Relaxed surfaces of Sc3ON2 (P63/mmc)

Miller indices refer to the conventional cell with roughly a = 3.1 Å, c = 16.0 Å. A slab's termination, or an adsorbate's site, needn't be the most stable one. Unless it was free, the lattice is the bulk crystal's, which may come from another functional.

A (10-10) slab with Sc8O4 beyond the crystal's formula (N12O10Sc26), relaxed in r2SCAN:
48
Lattice="3.1545 0 0 0 15.8257 0 0 0 27.6488" pbc="T T F"
Sc 0 12.904 7.711
Sc 1.577 15.659 8.317
O 1.577 11.88 8.587
O 1.577 4.043 8.785
Sc 0 2.464 9.168
N 0 14.361 9.26
Sc 0 5.236 9.374
Sc 1.577 10.355 10.039
N 1.577 1.267 10.104
Sc 1.577 13.251 10.291
Sc 0 15.785 11.029
Sc 0 7.862 11.142
O 0 3.886 11.16
O 0 11.858 11.155
Sc 1.577 2.445 11.914
N 1.577 9.189 11.904
N 1.577 14.465 12.052
Sc 1.577 5.317 12.167
Sc 0 10.399 12.786
N 0 1.327 12.88
N 0 6.548 12.952
Sc 0 13.313 12.969
Sc 1.577 0 13.824
Sc 1.577 7.913 13.824
O 1.577 11.87 13.787
O 1.577 3.955 13.862
Sc 0 2.512 14.68
N 0 9.278 14.697
N 0 14.498 14.768
Sc 0 5.427 14.863
Sc 1.577 10.509 15.482
N 1.577 1.361 15.597
N 1.577 6.636 15.745
Sc 1.577 13.38 15.735
O 0 3.968 16.494
Sc 0 7.964 16.507
O 0 11.94 16.488
Sc 0 0.041 16.62
Sc 1.577 2.575 17.357
N 1.577 14.559 17.545
Sc 1.577 5.471 17.61
Sc 0 10.59 18.275
N 0 1.464 18.389
Sc 0 13.362 18.48
O 1.577 11.782 18.864
O 1.577 3.946 19.062
Sc 1.577 0.166 19.332
Sc 0 2.922 19.938

A (10-10) slab with Sc5O3 beyond the crystal's formula (N14O10Sc26), relaxed in r2SCAN:
50
Lattice="3.1545 0 0 0 15.8257 0 0 0 27.6488" pbc="T T F"
Sc 0 12.851 7.712
Sc 1.577 15.578 8.297
O 1.577 11.845 8.6
O 1.577 3.847 8.744
Sc 0 2.385 9.045
N 0 14.324 9.261
Sc 0 5.164 9.485
N 1.577 1.225 10.08
Sc 1.577 10.366 10.069
N 1.577 6.377 10.272
Sc 1.577 13.229 10.296
Sc 0 15.758 11.024
Sc 0 7.769 11.05
O 0 3.927 11.232
O 0 11.815 11.158
Sc 1.577 2.434 11.879
N 1.577 9.183 11.905
N 1.577 14.449 12.059
Sc 1.577 5.344 12.164
Sc 0 10.361 12.774
N 0 1.33 12.862
N 0 6.561 12.966
Sc 0 13.296 12.991
Sc 1.577 0 13.824
Sc 1.577 7.913 13.824
O 1.577 11.861 13.777
O 1.577 3.965 13.872
Sc 0 2.53 14.658
N 0 9.265 14.683
N 0 14.496 14.787
Sc 0 5.465 14.875
Sc 1.577 10.482 15.485
N 1.577 1.376 15.589
N 1.577 6.643 15.743
Sc 1.577 13.392 15.77
O 0 11.899 16.417
O 0 4.011 16.491
Sc 0 0.067 16.624
Sc 0 8.057 16.598
Sc 1.577 2.597 17.353
N 1.577 9.449 17.377
Sc 1.577 5.46 17.58
N 1.577 14.601 17.569
Sc 0 10.662 18.164
N 0 1.502 18.388
Sc 0 13.441 18.604
O 1.577 11.979 18.904
O 1.577 3.981 19.048
Sc 1.577 0.248 19.351
Sc 0 2.974 19.937

A (10-10) slab with Sc4O2 beyond the crystal's formula (N16O10Sc28), relaxed in r2SCAN:
54
Lattice="3.1545 0 0 0 15.8257 0 0 0 27.6488" pbc="T T F"
Sc 0 12.919 7.721
Sc 1.577 15.653 8.326
Sc 1.577 7.874 8.457
O 1.577 11.95 8.591
O 1.577 3.872 8.745
Sc 0 2.458 9.141
Sc 0 5.254 9.253
N 0 9.111 9.26
N 0 14.376 9.279
N 1.577 1.259 10.12
Sc 1.577 10.355 10.062
N 1.577 6.525 10.164
Sc 1.577 13.256 10.302
Sc 0 15.792 11.045
Sc 0 7.856 11.101
O 0 11.841 11.149
O 0 3.936 11.199
Sc 1.577 2.472 11.921
Sc 1.577 5.367 12.031
N 1.577 9.242 11.972
N 1.577 14.466 12.061
N 0 1.336 12.879
N 0 6.549 12.934
Sc 0 10.408 12.856
Sc 0 13.309 12.98
Sc 1.577 0 13.824
O 1.577 3.954 13.841
Sc 1.577 7.913 13.824
O 1.577 11.871 13.808
Sc 0 2.516 14.669
N 0 9.277 14.715
Sc 0 5.418 14.793
N 0 14.49 14.77
N 1.577 1.36 15.588
Sc 1.577 10.459 15.618
N 1.577 6.584 15.677
Sc 1.577 13.354 15.728
O 0 11.89 16.45
O 0 3.984 16.5
Sc 0 7.97 16.548
Sc 0 0.034 16.604
Sc 1.577 2.57 17.347
N 1.577 9.301 17.484
N 1.577 14.567 17.528
Sc 1.577 5.471 17.587
N 0 1.45 18.37
N 0 6.714 18.389
Sc 0 10.571 18.396
Sc 0 13.368 18.508
O 1.577 11.954 18.904
O 1.577 3.875 19.058
Sc 1.577 7.952 19.192
Sc 1.577 0.173 19.323
Sc 0 2.907 19.928

A (10-10) slab with Sc10O4 beyond the crystal's formula (N32O20Sc58), relaxed in r2SCAN:
110
Lattice="3.1545 0 0 0 31.6514 0 0 0 27.6488" pbc="T T F"
Sc 0 26.174 7.54
Sc 0 29.09 7.501
Sc 0 12.979 7.686
Sc 1.577 15.7 8.318
Sc 1.577 7.928 8.357
Sc 1.577 31.584 8.369
O 1.577 12.001 8.543
Sc 1.577 23.704 8.464
O 1.577 27.642 8.525
O 1.577 3.905 8.701
O 1.577 19.749 8.798
Sc 0 5.322 9.112
Sc 0 18.315 9.149
Sc 0 2.544 9.236
N 0 9.155 9.174
N 0 14.418 9.262
N 0 30.272 9.285
Sc 0 21.1 9.383
N 0 25.032 9.351
Sc 1.577 10.386 9.986
N 1.577 6.556 10.064
N 1.577 17.119 10.13
N 1.577 1.304 10.16
Sc 1.577 26.224 10.226
Sc 1.577 29.1 10.181
Sc 1.577 13.287 10.272
N 1.577 22.369 10.269
Sc 0 7.876 10.998
Sc 0 15.817 11.042
O 0 11.865 11.099
Sc 0 31.633 11.058
O 0 3.923 11.15
Sc 0 23.709 11.156
O 0 27.673 11.185
O 0 19.793 11.259
Sc 1.577 5.379 11.909
N 1.577 9.257 11.89
Sc 1.577 18.317 11.943
Sc 1.577 2.486 11.976
N 1.577 14.482 12.045
N 1.577 30.292 12.028
Sc 1.577 21.222 12.117
N 1.577 25.069 12.095
N 0 6.548 12.829
Sc 0 10.414 12.776
N 0 1.341 12.911
N 0 17.172 12.891
Sc 0 29.136 12.921
Sc 0 13.316 12.953
N 0 22.388 13.03
Sc 0 26.242 12.976
Sc 1.577 7.907 13.738
Sc 1.577 0 13.824
O 1.577 3.952 13.801
O 1.577 11.869 13.751
Sc 1.577 15.826 13.824
O 1.577 27.699 13.848
O 1.577 19.783 13.898
Sc 1.577 23.745 13.911
N 0 9.263 14.619
Sc 0 2.516 14.728
Sc 0 5.41 14.673
Sc 0 18.335 14.696
N 0 30.31 14.738
N 0 14.479 14.757
N 0 25.104 14.82
Sc 0 21.238 14.873
Sc 1.577 10.429 15.532
N 1.577 1.359 15.621
N 1.577 6.583 15.554
N 1.577 17.169 15.604
Sc 1.577 13.335 15.706
Sc 1.577 26.272 15.739
Sc 1.577 29.166 15.673
N 1.577 22.394 15.759
O 0 11.859 16.39
O 0 3.979 16.464
Sc 0 7.942 16.493
O 0 19.786 16.55
O 0 27.729 16.499
Sc 0 0.019 16.591
Sc 0 15.834 16.607
Sc 0 23.776 16.651
Sc 1.577 5.428 17.423
N 1.577 9.283 17.38
Sc 1.577 18.364 17.377
Sc 1.577 2.552 17.467
N 1.577 14.532 17.519
N 1.577 30.348 17.489
N 1.577 25.095 17.585
Sc 1.577 21.265 17.663
N 0 6.619 18.297
Sc 0 10.551 18.266
N 0 1.379 18.364
N 0 17.233 18.387
Sc 0 29.107 18.413
Sc 0 13.337 18.5
N 0 22.496 18.475
Sc 0 26.329 18.536
O 1.577 11.903 18.851
O 1.577 27.746 18.948
O 1.577 4.009 19.123
O 1.577 19.65 19.105
Sc 1.577 7.947 19.185
Sc 1.577 0.067 19.28
Sc 1.577 15.952 19.331
Sc 1.577 23.723 19.292
Sc 0 18.672 19.963
Sc 0 2.562 20.147
Sc 0 5.477 20.109
